Relaxed structures: amorphous Hf71Si20Al9 oxynitride with 50% N

A learned potential made each cell by melting and quenching, and DFT then relaxed it at 0 K.

A cell of the glass, with its volume free (Al4Hf29N32O32Si8), relaxed in r2SCAN+rVV10:
105
Lattice="10.8083 0 0 0 10.8083 0 0 0 10.8083" pbc="T T T"
O 5.346 3.83 0.142
O 4.281 8.038 0.335
O 8.762 1.551 0.429
O 0.561 6.13 0.518
Hf 7.471 6.117 0.469
N 1.702 8.486 0.505
Si 3.181 9.313 0.451
N 0.686 0.731 0.711
N 7.546 8.126 1.034
Hf 9.639 3.302 1.074
Hf 5.908 9.469 1.245
O 0.885 3.678 1.257
N 6.277 0.793 1.364
Hf 2.501 6.696 1.389
Hf 0.078 9.544 1.497
Si 5.071 4.423 1.658
O 3.494 4.9 1.811
N 9.158 5.281 1.796
N 3.833 10.128 1.825
N 2.85 2.082 1.879
O 7.647 3.095 1.905
N 6.137 5.707 2.063
Si 10.578 6.19 2.076
O 9.066 10.369 2.161
N 10.258 7.811 2.349
Hf 4.648 1.266 2.642
Al 2.128 3.933 2.61
Hf 1.075 1.37 2.692
Hf 7.953 1.201 2.821
N 9.92 2.169 2.917
N 5.204 3.261 2.889
N 1.259 5.771 2.912
Hf 8.439 8.575 3.027
O 3.392 7.565 3.079
N 1.141 10.195 3.185
N 6.281 8.985 3.271
Hf 7.852 4.614 3.39
Hf 2.907 9.59 3.714
Hf 5.994 6.989 3.916
O 6.201 0.751 4.016
O 1.294 3.047 4.088
N 7.993 6.891 4.203
O 3.506 0.672 4.362
Si 4.961 3.924 4.42
O 7.957 2.647 4.568
Hf 2.409 6.337 4.557
N 3.411 4.564 4.659
N 9.46 4.737 4.775
N 6.206 5.011 4.83
N 8.55 9.93 4.823
Hf 10.017 2.877 4.866
Hf 6.556 9.962 5.163
O 5.313 2.713 5.48
Al 9.161 6.34 5.612
N 2.818 8.346 5.602
N 5.566 7.925 5.759
Al 4.335 1.266 5.852
N 1.239 5.574 5.999
Hf 2.134 3.609 6.095
O 10.305 7.7 6.242
Hf 7.081 3.774 6.281
O 0.617 2.136 6.396
Si 4.262 8.796 6.457
N 4.797 10.452 6.529
Hf 9.394 9.52 6.586
Al 1.311 8.43 6.705
N 0.718 10.098 6.673
O 7.047 0.865 6.795
O 3.461 2.302 7.034
N 8.041 5.682 7.071
O 8.766 2.995 7.273
Si 0.527 0.777 7.372
Hf 6.558 7.062 7.491
Si 1.467 5.838 7.649
Si 8.262 1.479 7.688
N 7.652 8.873 7.682
N 9.655 0.578 7.769
O 6.187 3.46 7.988
N 2.392 4.448 8.037
O 4.772 5.679 8.011
O 4.577 8.538 8.073
N 1.871 7.45 8.222
Hf 5.802 10.785 8.443
Hf 4.272 3.543 8.592
N 0.171 5.574 8.708
Hf 9.07 4.896 8.765
O 1.143 1.064 8.883
O 7.577 1.198 9.147
Hf 4.026 7.002 9.249
O 5.053 1.576 9.426
O 6.299 6.927 9.587
N 8.989 6.765 9.778
Hf 0.254 7.49 9.787
Hf 8.098 8.627 9.822
O 10.363 3.239 9.86
Hf 10.116 0.706 9.962
O 2.865 3.023 10.03
Hf 1.311 4.324 10.032
O 6.326 9.75 10.041
O 3.347 10.318 10.001
N 10.005 9.427 10.13
O 7.971 4.154 10.341
O 2.848 5.825 10.362
Hf 2.534 1.233 10.717
Hf 6.768 2.281 10.754

A cell of the glass, with its volume free (Al3Hf28N31O30Si8), relaxed in r2SCAN+rVV10:
100
Lattice="10.7698 0 0 0 10.7698 0 0 0 10.7698" pbc="T T T"
Hf 8.293 0.853 0.015
Al 10 6.341 0.327
O 2.186 8.814 0.256
Hf 0.016 2.883 0.412
O 7.173 4.828 0.354
N 8.599 7.564 0.378
Hf 4.255 8.424 0.702
Hf 3.344 1.439 0.84
Hf 6.76 6.701 0.948
O 1.933 3.116 0.996
Hf 3.256 4.686 1.031
Hf 0.679 10.269 1.063
O 10.04 0.891 1.334
N 4.545 3.083 1.292
Hf 6.538 3.141 1.429
N 4.543 6.457 1.392
O 6.144 8.744 1.617
O 4.373 10.537 1.714
N 9.291 3.413 1.758
N 7.367 1.169 1.975
O 10.312 6.248 2.048
O 1.994 0.487 2.217
O 0.082 8.755 2.236
Hf 8.846 8.126 2.646
N 7.602 6.51 2.765
N 2.83 8.051 2.822
N 2.523 5.404 2.881
Hf 6.201 10.392 2.922
Hf 9.187 1.756 3.024
Si 3.781 6.634 2.971
O 6.787 4.033 3.207
Hf 8.934 4.96 3.163
O 0.576 2.352 3.409
Hf 0.895 7.143 3.426
Hf 3.078 10 3.386
O 7.815 9.507 3.733
Hf 1.558 3.987 4.111
N 0.015 5.156 4.28
N 4.824 6.621 4.283
O 9.986 0.292 4.363
N 9.765 7.812 4.436
N 4.814 9.76 4.39
O 3.115 1.165 4.558
O 8.837 2.892 4.659
O 1.587 9.803 4.72
O 6.517 1.008 4.824
Hf 6.269 5.223 4.754
Hf 1.071 1.081 4.937
O 8.204 5.197 5.116
Hf 8.933 9.845 5.538
O 2.705 4.663 5.732
N 1.294 7.163 5.712
Hf 4.952 8.054 5.736
Hf 4.671 0.61 5.824
N 0.618 2.881 6.02
N 5.826 3.674 6.047
Si 10.334 7.433 6.001
Hf 7.488 2.321 6.068
Hf 9.878 4.455 6.096
Si 2.301 6.053 6.579
N 6.414 6.873 6.646
Hf 1.635 9.143 6.627
N 10.346 8.986 6.71
O 5.967 9.723 6.719
O 8.72 0.701 6.762
O 3.444 10.243 6.919
O 0.977 0.435 6.972
N 9.511 6.316 6.972
N 3.488 2.247 7.112
N 3.645 7.012 7.075
Al 1.986 3.425 7.181
Si 4.892 3.139 7.352
N 8.803 3.318 7.478
Si 7.951 6.727 7.513
O 5.968 1.785 7.74
N 1.351 5.154 7.725
Hf 10.261 1.771 7.783
Hf 5.17 6.182 8.294
N 8.125 8.232 8.288
Hf 2.589 0.787 8.526
O 4.736 4.251 8.541
O 1.312 2.474 8.615
O 7.373 5.574 8.579
Hf 6.377 9.109 8.557
O 2 9.315 8.616
Si 0.921 5.556 9.319
Si 5.919 1.283 9.396
Hf 8.317 3.888 9.456
Al 9.327 8.34 9.625
N 9.574 2.052 9.716
N 0.29 7.166 9.662
N 5.25 7.719 9.738
N 6.886 10.651 9.672
N 4.284 1.034 9.751
Si 1.086 8.68 9.777
N 10.325 4.736 10.143
N 10.466 9.685 10.079
N 6.952 2.414 10.18
O 2.287 5.439 10.226
O 1.733 0.776 10.458

A cell of the glass, with its volume free (Al4Hf27N30O31Si8), relaxed in r2SCAN+rVV10:
100
Lattice="10.6425 0 0 0 10.6425 0 0 0 10.6425" pbc="T T T"
N 5.277 8.511 0.338
N 5.126 6.039 0.445
Hf 0.408 7.396 0.384
O 5.454 0.603 0.536
O 9.498 3.403 0.459
Si 1.258 1.364 0.59
Hf 5.731 4.064 0.684
O 7.627 4.757 0.733
N 1.853 5.763 0.697
N 4.016 2.865 0.772
Si 6.413 7.236 0.751
Hf 9.005 10.474 0.76
N 1.457 3.018 0.946
Hf 3.387 7.215 0.997
N 9.691 6.128 1.316
O 6.973 2.488 1.611
Si 8.512 3.029 1.754
Hf 0.298 4.517 1.886
N 1.596 0.66 2.124
O 9.223 1.56 2.113
N 1.488 8.076 2.102
N 7.245 7.388 2.24
Al 8.002 5.607 2.296
O 9.918 9.823 2.437
Hf 2.942 2.45 2.518
Hf 5.869 0.933 2.553
O 6.245 4.853 2.768
N 7.188 10.111 2.812
N 8.98 4.11 3
N 4.007 7.353 2.998
N 4.342 10.274 2.963
Hf 2.452 9.66 3.121
O 3.255 4.163 3.374
Hf 5.61 8.605 3.367
O 1.027 5.632 3.462
Si 1.016 7.26 3.529
Hf 8.56 8.696 3.46
Hf 10.466 0.922 3.587
O 0.92 2.883 3.56
N 4.976 2.241 4.036
O 10.185 7.578 4.201
Hf 5.491 4.295 4.424
O 1.408 10.619 4.629
Si 3.614 7.172 4.706
N 2.007 7.849 4.804
O 7.174 7.927 4.778
Al 8.981 3.776 4.851
Hf 1.824 4.285 4.857
O 9.264 1.945 4.979
O 9.588 9.949 5.018
O 4.695 8.347 5.284
N 3.99 5.629 5.373
N 7.411 4.546 5.529
Si 4.33 1.966 5.621
N 2.687 2.586 5.821
O 10.392 4.43 5.773
Hf 0.094 8.453 6.148
O 6.877 10.614 6.192
N 4.13 0.465 6.341
Hf 7.354 6.64 6.307
Hf 2.119 0.522 6.379
Hf 8.672 0.579 6.48
O 5.251 3.089 6.493
O 1.93 4.747 6.868
N 9.273 7.125 6.895
Hf 5.37 9.527 6.936
Hf 4.061 4.695 7.284
N 1.718 9.468 7.403
O 1.293 7.074 7.471
Al 1.715 3.05 7.559
N 5.97 5.51 7.585
Hf 10.639 5.508 7.599
O 0.792 1.503 7.661
Hf 7.064 3.61 7.747
N 6.741 8.147 7.73
O 9.716 9.773 7.669
N 8.423 2.045 7.848
O 3.995 8.032 7.882
Si 2.391 8.094 8.225
O 3.24 2.99 8.497
O 8.686 4.544 8.72
Hf 8.598 8.212 8.799
N 0.744 3.966 8.905
Hf 5.45 6.873 8.941
O 5.167 10.462 8.882
O 3.58 5.655 8.973
Hf 9.829 2.675 9.193
Hf 0.776 10.104 9.218
O 10.022 6.58 9.331
N 5.888 3.156 9.411
Hf 4.448 1.744 9.68
N 2.061 8.342 9.876
N 7.432 6.993 10.035
O 2.316 0.773 10.069
O 7.492 9.932 10.094
Hf 2.444 4.236 10.197
Al 8.737 5.625 10.272
N 9.974 9.05 10.315
Si 5.859 9.934 10.293
N 10.422 1.001 10.383

A cell of the glass, with its volume free (Al3Hf28N31O30Si8), relaxed in r2SCAN+rVV10:
100
Lattice="10.6466 0 0 0 10.6466 0 0 0 10.6466" pbc="T T T"
Hf 4.621 4.386 0.113
N 9.808 9.276 0.182
Hf 5.217 1.404 0.429
N 6.553 5.466 0.403
N 1.669 0.794 0.519
Hf 9.316 5.246 0.766
Hf 8.122 10.355 0.922
O 3.228 5.401 1.035
N 2.055 7.852 0.986
Hf 6.331 7.494 1.134
Hf 2.879 9.882 1.238
N 8.634 7.014 1.358
O 10.101 3.119 1.465
Hf 10.565 7.883 1.494
N 5.312 3.221 1.676
N 0.454 5.714 1.807
Si 2.111 6.283 1.802
O 6.593 0.782 2
Hf 0.247 1.101 1.989
Al 6.559 4.727 2.174
O 4.097 0.453 2.317
O 4.707 8.289 2.36
O 7.275 8.989 2.501
O 9.091 0.492 2.596
O 8.061 3.892 2.557
O 6.623 6.458 2.951
N 1.404 10.298 3.074
Si 4.847 3.188 3.333
Hf 5.543 9.93 3.331
Hf 10.239 4.042 3.43
O 2.699 6.427 3.359
N 10.175 8.246 3.415
Hf 7.786 1.827 3.487
O 0.746 2.327 3.476
O 5.178 4.773 3.532
O 3.316 2.89 3.564
Hf 8.345 7.423 3.762
Hf 4.739 6.687 3.985
Hf 2.605 1.164 4.12
Si 0.553 9.313 4.217
N 6.026 2.515 4.395
O 8.955 5.543 4.484
O 0.755 5.031 4.674
O 7.247 0.177 4.781
O 5.396 8.414 4.794
N 4.269 0.046 4.947
N 8.997 2.821 4.887
Al 1.816 6.404 5.035
O 1.713 8.286 5.004
N 10.398 9.981 5.571
Hf 7.267 3.992 5.682
N 8.039 7.965 5.739
N 3.501 6.579 5.838
N 1.828 1.658 5.887
N 6.03 5.901 5.878
Hf 5.757 0.999 5.99
Al 10 5.301 6.074
Hf 3.79 8.757 6.056
Hf 10.484 2.105 6.329
Hf 8.525 9.924 6.447
O 4.018 4.009 6.473
O 0.503 6.624 6.581
Si 4.557 5.531 6.708
Si 7.364 6.734 6.69
O 2.293 9.903 6.803
N 8.276 5.282 7.049
Hf 0.656 8.585 6.997
N 6.647 2.68 7.137
N 0.072 3.917 7.096
Si 2.466 0.839 7.184
O 4.101 1.188 7.413
O 6.567 10.334 7.427
N 9.277 1.029 7.689
N 4.199 8.411 7.954
N 9.559 9.015 8.04
Hf 4.696 3.022 8.093
O 7.14 7.183 8.324
O 5.078 5.191 8.355
N 1.56 1.098 8.556
Hf 0.64 4.904 8.722
Hf 7.772 1.896 8.884
O 2.384 5.885 8.859
O 1.373 8.779 8.924
Hf 7.218 4.93 9.048
Hf 5.568 9.321 9.12
Hf 10.57 10.557 9.238
Hf 2.974 7.63 9.507
Hf 8.833 7.865 9.533
N 9.82 6.113 9.621
N 6.098 3.099 9.655
N 8.727 3.656 9.744
Si 2.026 1.989 9.947
N 3.615 2.653 9.954
N 0.858 3.272 9.96
O 6.822 0.527 10.063
O 4.873 7.603 10.342
O 7.172 8.789 10.441
N 4.255 10.277 10.379
N 9.44 1.169 10.543
Si 9.968 2.771 10.471

A cell of the glass, with its volume free (Al4Hf28N30O31Si7), relaxed in r2SCAN+rVV10:
100
Lattice="10.8212 0 0 0 10.8212 0 0 0 10.8212" pbc="T T T"
O 8.062 4.4 0.076
N 8.359 8.042 0.173
O 3.091 1.388 0.26
N 0.775 2.808 0.613
Si 6.702 7.812 0.629
Hf 9.914 6.622 0.712
O 0.42 10.749 0.739
O 5.508 3.497 0.835
Al 7.219 2.999 1
Hf 4.719 5.28 1
O 8.817 2.073 1.068
Hf 1.446 4.639 1.159
O 6.415 6.347 1.243
N 1.03 6.963 1.342
N 4.644 10.528 1.43
Hf 4.519 1.771 1.679
O 3.261 3.737 1.67
Hf 1.323 1.325 1.766
O 6.526 1.571 2.099
O 6.491 8.67 2.122
O 3.82 8.116 2.305
Si 4.951 9.297 2.493
O 9.333 5.871 2.626
O 7.699 3.696 2.739
Hf 1.892 7.979 2.92
Hf 8.379 1.493 2.998
O 4.396 5.465 3.119
N 10.559 1.417 3.225
N 3.051 1.706 3.229
N 1.138 4.419 3.337
O 1.731 9.949 3.323
Hf 8.221 8.341 3.504
Si 8.352 4.891 3.57
Hf 3.146 3.834 3.687
N 10.283 8.141 3.707
N 8.527 10.36 3.654
O 4.953 9.805 4.041
Hf 10.647 10.274 4.204
N 7.426 6.006 4.485
Hf 10.786 6.205 4.482
Hf 0.447 2.777 4.604
O 9.475 4.172 4.65
Hf 2.904 0.191 4.741
O 5.018 3.553 4.717
N 1.803 6.986 4.693
Hf 5.421 5.56 4.851
O 8.035 1.898 5.01
O 4.457 7.202 5.377
N 7.493 8.591 5.363
N 1.108 0.725 5.488
O 2.346 3.396 5.541
Hf 5.495 8.855 5.833
Hf 7.961 10.761 5.811
O 4.003 1.251 6.059
O 9.858 10.119 6.082
O 9.988 6.272 6.4
N 3.474 9.509 6.354
Hf 2.623 7.661 6.541
Hf 4.658 3.03 6.646
Hf 8.648 3.111 6.628
Hf 8.003 6.982 6.647
N 10.754 2.856 6.698
O 4.567 5.03 6.766
N 6.164 10.586 6.858
Al 1.652 3.528 7.161
O 0.899 8.506 7.208
Al 4.354 0.009 7.262
Hf 10.771 0.755 7.294
O 7.672 5.055 7.27
N 8.632 1.184 7.497
O 6.459 2.838 7.529
O 6.142 7.545 7.559
N 1.554 5.271 7.776
N 3.165 3.073 8.211
N 8.828 8.112 8.152
Si 10.531 8.435 8.283
Hf 10.533 5.504 8.388
N 3.547 7.257 8.467
Hf 6.827 0.903 8.606
O 9.228 3.775 8.622
Hf 3.496 5.099 8.709
N 1.249 0.907 8.934
Si 5.237 7.2 8.924
N 4.512 0.571 8.964
Hf 7.071 4.253 9.13
N 10.24 9.841 9.241
Al 2.926 1.627 9.318
N 5.503 5.553 9.481
N 0.127 7.241 9.456
Si 8.632 9.094 9.618
O 7.517 10.246 9.691
O 6.997 2.36 9.987
Si 0.859 10.445 10.023
Hf 2.002 7.374 10.209
N 2.224 9.387 10.233
N 5.481 8.248 10.292
Hf 4.179 9.946 10.407
Hf 9.814 3.113 10.524
N 10.593 5.004 10.579
N 2.957 5.533 10.695

A cell of the glass, with its volume free (Al3Hf28N31O30Si8), relaxed in r2SCAN+rVV10:
100
Lattice="10.6151 0 0 0 10.6151 0 0 0 10.6151" pbc="T T T"
O 3 0.01 0.056
Hf 5.28 6.536 0.169
O 6.831 7.655 0.164
O 7.078 10.377 0.154
Hf 6.569 3.428 0.439
N 0.211 9.431 0.573
Si 3.325 4.643 0.858
O 9.656 6.456 0.905
O 0.978 1.877 0.978
O 4.941 4.622 1.301
N 9.055 1.178 1.352
O 2.684 5.935 1.53
O 2.851 8.663 1.535
O 2.969 3.218 1.61
Si 3.292 10.24 1.721
N 4.917 0.091 1.779
N 10.049 3.972 1.86
N 7.546 4.737 1.987
N 6.525 2.125 2.083
Si 9.117 5.422 2.085
Hf 0.227 0.081 2.17
Hf 7.155 0.156 2.157
O 5.029 6.944 2.199
N 2.497 0.718 2.703
Al 3.288 7.274 2.713
Hf 1.105 3.231 2.806
Hf 4.492 1.957 2.94
Hf 8.49 2.766 2.865
N 8.926 9.648 2.926
Hf 5.681 5.29 3.311
O 6.341 9.268 3.454
N 9.295 6.329 3.641
O 1.801 7.269 3.696
N 10.536 1.889 3.855
Hf 7.999 8.139 3.906
O 3.797 8.73 3.929
N 0.775 9.898 4.109
O 2.897 2.772 4.2
O 5.624 3.352 4.2
O 7.766 1.261 4.357
N 0.932 4.652 4.37
Al 0.43 6.454 4.418
Si 5.055 9.654 4.385
O 4.693 0.673 4.497
N 4.039 5.702 4.531
Hf 1.752 0.964 4.692
N 8.428 3.836 4.662
N 6.826 6.32 4.747
Hf 9.453 0.026 4.79
Si 8.317 5.49 4.938
Hf 2.12 8.519 5.316
Hf 2.744 4.366 5.446
Hf 6.966 2.643 5.719
N 8.464 8.896 5.704
Hf 10.366 3.726 5.949
N 0.53 7.5 5.994
N 5.399 9.46 5.983
O 2.565 10.454 6.21
O 1.277 2.342 6.314
Hf 5.146 6.268 6.255
O 9.069 5.514 6.425
N 10.384 0.011 6.557
O 5.213 2.253 6.893
O 6.502 4.451 6.925
Hf 4.342 0.442 6.968
O 1.245 4.885 7.004
N 3.474 7.549 6.992
N 8.808 2.877 7.093
Hf 7.031 9.38 7.142
N 3.887 4.873 7.166
Hf 10.141 8.748 7.244
O 7.333 0.812 7.428
Hf 1.015 0.914 7.87
N 6.135 7.483 7.898
Hf 2.482 5.91 8.245
Si 8.421 1.732 8.278
Hf 8.041 4.596 8.266
Si 4.518 8.163 8.261
O 3.041 1.324 8.375
Hf 4.96 3.701 8.431
O 1.191 9.482 8.507
N 4.952 9.831 8.537
N 8.531 8.971 8.661
O 8.788 6.412 9.014
N 9.709 0.963 9.087
O 1.002 2.534 9.179
Al 7.48 7.572 9.185
N 7.876 2.811 9.533
O 0.827 6.847 9.536
N 6.227 4.981 9.556
N 3.741 7.444 9.647
O 10.036 4.505 9.65
N 3.123 4.397 9.799
Si 10.069 6.075 10.001
N 4.937 2.286 10.088
Hf 2.641 2.208 10.227
Hf 1.81 8.655 10.247
Hf 5.193 0.294 10.286
Hf 9.085 10.115 10.317
Hf 10.014 2.624 10.544
